Relaxed structures: P63/mmc Ti2AlN(0001) on I4/mmm Bi2O2Se(103)

9 cells of Ti2AlN(0001) on 2 of Bi2O2Se(103), with [4-510] along [010]; the film is strained by −0.5% and −4.4% in the plane and +1.5% along its normal. The learned potential PET-MAD placed the film on the substrate, for up to three pairs of terminations. DFT then relaxed up to 6 Å on each side of the interface, with the rest of the substrate held and the rest of the film rigid, and the same atoms of each slab alone.

The slab of I4/mmm Bi2O2Se(103) alone (32 Bi, 32 O and 16 Se atoms), relaxed in r2SCAN+rVV10:
80
Lattice="-7.769 0 0 -1.9422 -8.4443 0 0 0 34.56" pbc="T T F"
O -7.798 -1.759 6.843
O -3.913 -1.759 6.843
Bi -7.792 -3.998 7.373
Bi -3.908 -3.998 7.373
Se -5.839 -6.453 7.637
Se -1.955 -6.453 7.637
Bi -5.907 -0.922 7.677
Bi -2.022 -0.922 7.677
O -5.847 -3.067 8.182
O -1.963 -3.067 8.182
O -7.778 -4.306 9.567
O -3.894 -4.306 9.567
Bi -7.773 -6.596 9.971
Bi -3.889 -6.596 9.971
Se -7.743 -0.81 10.201
Se -3.859 -0.81 10.201
Bi -5.838 -3.462 10.521
Bi -1.953 -3.462 10.521
O -5.835 -5.647 10.989
O -1.95 -5.647 10.989
O -7.769 -7.039 12.352
O -3.885 -7.039 12.352
Bi -5.827 -0.848 12.888
Bi -1.942 -0.848 12.888
Se -7.769 -3.487 13.055
Se -3.885 -3.487 13.055
Bi -5.827 -6.126 13.223
Bi -1.942 -6.126 13.223
O -5.827 -8.379 13.758
O -1.942 -8.379 13.758
O -5.827 -1.275 15.164
O -1.942 -1.275 15.164
Bi -5.827 -3.528 15.7
Bi -1.942 -3.528 15.7
Se -7.769 -6.167 15.867
Se -3.884 -6.167 15.867
Bi -7.769 -0.362 16.034
Bi -3.884 -0.362 16.034
O -7.769 -2.615 16.57
O -3.885 -2.615 16.57
O -5.827 -3.955 17.976
O -1.942 -3.955 17.976
Bi -5.827 -6.208 18.511
Bi -1.942 -6.208 18.511
Se -5.827 -0.403 18.678
Se -1.942 -0.403 18.678
Bi -7.769 -3.042 18.846
Bi -3.885 -3.042 18.846
O -7.769 -5.295 19.381
O -3.885 -5.295 19.381
O -5.827 -6.636 20.787
O -1.942 -6.636 20.787
Bi -7.769 -0.444 21.323
Bi -3.885 -0.444 21.323
Se -5.827 -3.084 21.49
Se -1.942 -3.084 21.49
Bi -7.769 -5.723 21.657
Bi -3.885 -5.723 21.657
O -7.769 -7.976 22.193
O -3.885 -7.976 22.193
O -7.777 -0.916 23.565
O -3.892 -0.916 23.565
Bi -7.812 -3.091 24.059
Bi -3.927 -3.091 24.059
Se -5.735 -5.775 24.383
Se -1.851 -5.775 24.383
Bi -7.796 -8.415 24.558
Bi -3.911 -8.415 24.558
O -5.854 -2.264 24.994
O -1.969 -2.264 24.993
O -7.819 -3.509 26.366
O -3.935 -3.509 26.366
Bi -8.013 -5.641 26.904
Bi -4.128 -5.641 26.904
Se -7.777 -0.172 26.925
Se -3.892 -0.172 26.925
Bi -5.896 -2.547 27.187
Bi -2.012 -2.547 27.187
O -5.905 -4.808 27.757
O -2.021 -4.808 27.757

The strained slab of P63/mmc Ti2AlN(0001) alone (18 Al, 18 N and 36 Ti atoms), relaxed in r2SCAN+rVV10:
72
Lattice="-7.769 0 0 -1.9422 -8.4443 0 0 0 25.6" pbc="T T F"
Ti -3.628 -8.355 7.065
Ti -8.592 -7.416 7.065
Ti -5.787 -6.478 7.065
Ti -2.981 -5.54 7.065
Ti -7.945 -4.602 7.065
Ti -5.139 -3.663 7.065
Ti -2.334 -2.725 7.065
Ti -7.297 -1.787 7.065
Ti -4.492 -0.849 7.065
N -6.941 -7.724 8.229
N -4.136 -6.785 8.229
N -9.1 -5.847 8.229
N -6.294 -4.909 8.229
N -3.489 -3.971 8.229
N -8.452 -3.032 8.229
N -5.647 -2.094 8.229
N -2.841 -1.156 8.229
N -7.805 -0.217 8.229
Ti -5.29 -8.031 9.418
Ti -2.484 -7.093 9.418
Ti -7.448 -6.155 9.418
Ti -4.642 -5.216 9.418
Ti -1.837 -4.278 9.418
Ti -6.8 -3.34 9.418
Ti -3.995 -2.402 9.418
Ti -1.189 -1.463 9.418
Ti -6.153 -0.525 9.418
Al -3.635 -8.316 11.679
Al -8.599 -7.378 11.679
Al -5.793 -6.44 11.679
Al -2.988 -5.502 11.679
Al -7.951 -4.563 11.679
Al -5.146 -3.625 11.679
Al -2.34 -2.687 11.679
Al -7.304 -1.749 11.679
Al -4.498 -0.81 11.679
Ti -5.289 -8.02 13.908
Ti -2.484 -7.082 13.908
Ti -7.447 -6.144 13.908
Ti -4.642 -5.206 13.908
Ti -1.837 -4.267 13.908
Ti -6.8 -3.329 13.908
Ti -3.994 -2.391 13.908
Ti -1.189 -1.452 13.908
Ti -6.153 -0.514 13.908
N -6.943 -7.717 15.097
N -4.138 -6.778 15.097
N -9.101 -5.84 15.097
N -6.296 -4.902 15.097
N -3.49 -3.963 15.097
N -8.454 -3.025 15.097
N -5.649 -2.087 15.097
N -2.843 -1.149 15.097
N -7.806 -0.21 15.097
Ti -3.633 -8.353 16.287
Ti -8.596 -7.415 16.287
Ti -5.791 -6.476 16.287
Ti -2.985 -5.538 16.287
Ti -7.949 -4.6 16.287
Ti -5.143 -3.662 16.287
Ti -2.338 -2.723 16.287
Ti -7.301 -1.785 16.287
Ti -4.496 -0.847 16.287
Al -5.285 -8.064 18.536
Al -2.479 -7.126 18.536
Al -7.443 -6.188 18.536
Al -4.637 -5.249 18.536
Al -1.832 -4.311 18.536
Al -6.795 -3.373 18.536
Al -3.99 -2.435 18.536
Al -1.185 -1.496 18.536
Al -6.148 -0.558 18.536
